Relaxed surfaces of Ru3Si (P4/mmm)

Miller indices refer to the conventional cell with roughly a = 2.8 Å, c = 6.6 Å. A slab's termination, or an adsorbate's site, needn't be the most stable one. Unless it was free, the lattice is the bulk crystal's, which may come from another functional.

A (102) slab (12 Ru and 4 Si atoms), relaxed in r2SCAN:
16
Lattice="2.808 0 0 0 8.6582 0 0 0 21.0879" pbc="T T F"
Si 0 0.732 7.198
Ru 1.404 2.78 7.32
Ru 1.404 7.312 7.48
Ru 0 5.004 7.553
Ru 1.404 0.909 9.294
Si 0 7.539 9.382
Ru 0 3.145 9.464
Ru 1.404 5.517 9.663
Ru 1.404 7.708 11.425
Ru 0 1.422 11.624
Si 0 5.686 11.706
Ru 1.404 3.658 11.794
Ru 0 8.221 13.535
Ru 1.404 5.913 13.608
Ru 1.404 1.787 13.768
Si 0 3.835 13.89

A (102) slab with F added as an adsorbate (1 F, 36 Ru and 12 Si atoms), relaxed in r2SCAN with the first 24 atoms held:
49
Lattice="8.424 0 0 0 8.6582 0 0 0 21.0879" pbc="T T F"
Si 0 0.732 5.948
Si 2.808 0.732 5.948
Si 5.616 0.732 5.948
Ru 1.404 2.78 6.07
Ru 4.212 2.78 6.07
Ru 7.02 2.78 6.07
Ru 1.404 7.312 6.23
Ru 4.212 7.312 6.23
Ru 7.02 7.312 6.23
Ru 0 5.004 6.303
Ru 2.808 5.004 6.303
Ru 5.616 5.004 6.303
Ru 1.404 0.909 8.044
Ru 4.212 0.909 8.044
Ru 7.02 0.909 8.044
Si 0 7.539 8.132
Si 2.808 7.539 8.132
Si 5.616 7.539 8.132
Ru 0 3.145 8.214
Ru 2.808 3.145 8.214
Ru 5.616 3.145 8.214
Ru 1.404 5.517 8.413
Ru 4.212 5.517 8.413
Ru 7.02 5.517 8.413
Ru 1.401 7.695 10.171
Ru 4.212 7.696 10.18
Ru 7.023 7.695 10.171
Ru 0 1.431 10.36
Ru 2.811 1.415 10.373
Ru 5.613 1.415 10.373
Ru 1.407 3.636 10.505
Ru 7.017 3.636 10.505
Ru 4.212 3.655 10.54
Si 0 5.657 10.465
Si 2.802 5.679 10.461
Si 5.622 5.679 10.461
Ru 0 8.22 12.273
Ru 2.792 8.221 12.28
Ru 5.632 8.221 12.28
Ru 1.397 5.882 12.357
Ru 4.212 5.91 12.356
Ru 7.027 5.882 12.357
Ru 1.378 1.802 12.498
Ru 4.212 1.786 12.511
Ru 7.046 1.802 12.498
Si 2.785 3.829 12.627
Si 5.639 3.829 12.627
Si 0 3.852 13.137
F 0 3.946 14.755

A (102) slab with F added as an adsorbate (1 F, 36 Ru and 12 Si atoms), relaxed in r2SCAN with the first 24 atoms held:
49
Lattice="8.424 0 0 0 8.6582 0 0 0 21.0879" pbc="T T F"
Si 0 0.732 5.948
Si 2.808 0.732 5.948
Si 5.616 0.732 5.948
Ru 1.404 2.78 6.07
Ru 4.212 2.78 6.07
Ru 7.02 2.78 6.07
Ru 1.404 7.312 6.23
Ru 4.212 7.312 6.23
Ru 7.02 7.312 6.23
Ru 0 5.004 6.303
Ru 2.808 5.004 6.303
Ru 5.616 5.004 6.303
Ru 1.404 0.909 8.044
Ru 4.212 0.909 8.044
Ru 7.02 0.909 8.044
Si 0 7.539 8.132
Si 2.808 7.539 8.132
Si 5.616 7.539 8.132
Ru 0 3.145 8.214
Ru 2.808 3.145 8.214
Ru 5.616 3.145 8.214
Ru 1.404 5.517 8.413
Ru 4.212 5.517 8.413
Ru 7.02 5.517 8.413
Ru 1.404 7.709 10.161
Ru 4.206 7.703 10.178
Ru 7.026 7.703 10.178
Ru 0.001 1.397 10.381
Ru 2.807 1.397 10.381
Ru 5.616 1.43 10.351
Si 5.616 5.671 10.433
Ru 4.212 3.65 10.532
Ru 7.019 3.65 10.532
Ru 1.404 3.657 10.537
Si 0.018 5.685 10.476
Si 2.79 5.685 10.476
Ru 4.243 5.902 12.337
Ru 6.989 5.902 12.337
Ru 2.855 8.221 12.315
Ru 5.616 8.227 12.278
Ru 8.377 8.221 12.315
Ru 1.404 5.801 12.415
Ru 1.404 1.827 12.51
Ru 4.215 1.774 12.5
Ru 7.017 1.774 12.5
Si 2.845 3.831 12.626
Si 5.616 3.821 12.648
Si 8.387 3.831 12.626
F 1.404 7.446 13.849

A (102) slab (36 Ru and 12 Si atoms), relaxed in r2SCAN with the first 24 atoms held:
48
Lattice="8.424 0 0 0 8.6582 0 0 0 21.0879" pbc="T T F"
Si 0 0.732 5.948
Si 2.808 0.732 5.948
Si 5.616 0.732 5.948
Ru 1.404 2.78 6.07
Ru 4.212 2.78 6.07
Ru 7.02 2.78 6.07
Ru 1.404 7.312 6.23
Ru 4.212 7.312 6.23
Ru 7.02 7.312 6.23
Ru 0 5.004 6.303
Ru 2.808 5.004 6.303
Ru 5.616 5.004 6.303
Ru 1.404 0.909 8.044
Ru 4.212 0.909 8.044
Ru 7.02 0.909 8.044
Si 0 7.539 8.132
Si 2.808 7.539 8.132
Si 5.616 7.539 8.132
Ru 0 3.145 8.214
Ru 2.808 3.145 8.214
Ru 5.616 3.145 8.214
Ru 1.404 5.517 8.413
Ru 4.212 5.517 8.413
Ru 7.02 5.517 8.413
Ru 1.404 7.705 10.173
Ru 4.212 7.705 10.173
Ru 7.02 7.705 10.173
Ru 0 1.426 10.368
Ru 2.808 1.424 10.371
Ru 5.616 1.424 10.371
Ru 1.404 3.657 10.543
Ru 4.212 3.656 10.543
Ru 7.02 3.657 10.543
Si 0 5.683 10.459
Si 2.808 5.685 10.459
Si 5.616 5.685 10.459
Ru 0 8.22 12.279
Ru 2.807 8.218 12.279
Ru 5.617 8.218 12.279
Ru 1.403 5.908 12.36
Ru 4.212 5.909 12.359
Ru 7.021 5.908 12.36
Ru 1.403 1.781 12.512
Ru 4.212 1.784 12.514
Ru 7.021 1.781 12.512
Si 0 3.83 12.645
Si 2.807 3.83 12.642
Si 5.617 3.83 12.642

A (102) slab (21 Ru and 7 Si atoms), relaxed in r2SCAN:
28
Lattice="2.808 0 0 0 8.6582 0 0 0 27.4993" pbc="T T F"
Si 0 0.726 7.188
Ru 1.404 2.771 7.329
Ru 0 4.998 7.53
Ru 1.404 7.323 7.494
Ru 1.404 0.913 9.322
Si 0 7.546 9.417
Ru 0 3.145 9.461
Ru 1.404 5.538 9.634
Ru 1.404 7.738 11.465
Ru 0 1.382 11.584
Si 0 5.713 11.645
Ru 1.404 3.694 11.774
Ru 1.404 5.917 13.631
Si 0 3.88 13.75
Ru 0 8.21 13.75
Ru 1.404 1.844 13.869
Ru 1.404 4.067 15.726
Si 0 2.048 15.855
Ru 0 6.379 15.915
Ru 1.404 0.023 16.035
Ru 1.404 2.223 17.865
Ru 0 4.616 18.038
Si 0 0.215 18.082
Ru 1.404 6.848 18.177
Ru 1.404 0.438 20.006
Ru 0 2.763 19.969
Ru 1.404 4.99 20.171
Si 0 7.035 20.311

A (001) slab (12 Ru and 4 Si atoms), relaxed in r2SCAN:
16
Lattice="3.9711 0 0 0 3.9711 0 0 0 27.5995" pbc="T T F"
Si 0 0 7.483
Ru 1.986 0 8.75
Ru 0 1.986 8.75
Ru 1.986 1.986 10.425
Ru 0 0 10.529
Ru 1.986 0 12.356
Ru 0 1.986 12.356
Si 0 0 13.819
Si 1.986 1.986 13.781
Ru 1.986 0 15.243
Ru 0 1.986 15.243
Ru 1.986 1.986 17.071
Ru 0 0 17.175
Ru 1.986 0 18.849
Ru 0 1.986 18.849
Si 1.986 1.986 20.116

A (110) slab (21 Ru and 7 Si atoms), relaxed in r2SCAN:
28
Lattice="3.9711 0 0 0 6.5897 0 0 0 26.3333" pbc="T T F"
Si 0 3.295 6.955
Ru 1.986 1.864 7.29
Ru 1.986 4.726 7.29
Ru 0 0 7.445
Ru 1.986 0 9.142
Ru 0 1.855 9.174
Si 1.986 3.295 9.178
Ru 0 4.735 9.174
Ru 0 0 11.189
Ru 1.986 1.853 11.198
Si 0 3.295 11.186
Ru 1.986 4.737 11.198
Ru 1.986 0 13.167
Ru 0 1.838 13.167
Si 1.986 3.295 13.167
Ru 0 4.752 13.167
Ru 0 0 15.144
Ru 1.986 1.853 15.135
Si 0 3.295 15.147
Ru 1.986 4.737 15.135
Ru 1.986 0 17.191
Ru 0 1.855 17.159
Si 1.986 3.295 17.155
Ru 0 4.735 17.159
Ru 0 0 18.888
Ru 1.986 1.864 19.043
Ru 1.986 4.726 19.043
Si 0 3.295 19.379

A (101) slab (36 Ru and 12 Si atoms), relaxed in r2SCAN:
48
Lattice="5.616 0 0 0 7.1631 0 0 0 29.9194" pbc="T T F"
Si 0 2.917 7.328
Ru 1.408 1.053 8.011
Ru 4.208 1.053 8.011
Ru 0 6.125 8.687
Ru 2.808 6.067 8.708
Ru 1.406 3.883 9.025
Ru 4.21 3.883 9.025
Si 0 1.945 9.73
Si 2.808 2 9.659
Ru 1.415 0.069 10.527
Ru 4.201 0.069 10.527
Ru 0 4.917 11.034
Ru 2.808 4.931 11.139
Ru 1.408 2.702 11.612
Ru 4.208 2.702 11.612
Si 0 0.846 12.411
Si 2.808 0.856 12.41
Ru 1.411 6.131 13.121
Ru 4.205 6.131 13.121
Ru 0 3.887 13.592
Ru 2.808 3.883 13.605
Ru 1.404 1.655 14.24
Ru 4.212 1.655 14.24
Si 0 6.889 14.963
Si 2.808 6.895 14.957
Ru 1.404 4.966 15.679
Ru 4.212 4.966 15.679
Ru 0 2.738 16.315
Ru 2.808 2.734 16.328
Ru 1.397 0.49 16.799
Ru 4.219 0.49 16.799
Si 0 5.765 17.51
Si 2.808 5.775 17.508
Ru 1.4 3.918 18.308
Ru 4.216 3.918 18.308
Ru 0 1.69 18.781
Ru 2.808 1.704 18.885
Ru 1.393 6.552 19.392
Ru 4.223 6.552 19.392
Si 2.808 4.676 20.19
Si 0 4.621 20.26
Ru 1.402 2.738 20.894
Ru 4.214 2.738 20.894
Ru 2.808 0.496 21.232
Ru 0 0.554 21.211
Ru 1.4 5.568 21.908
Ru 4.216 5.568 21.908
Si 2.808 3.704 22.591
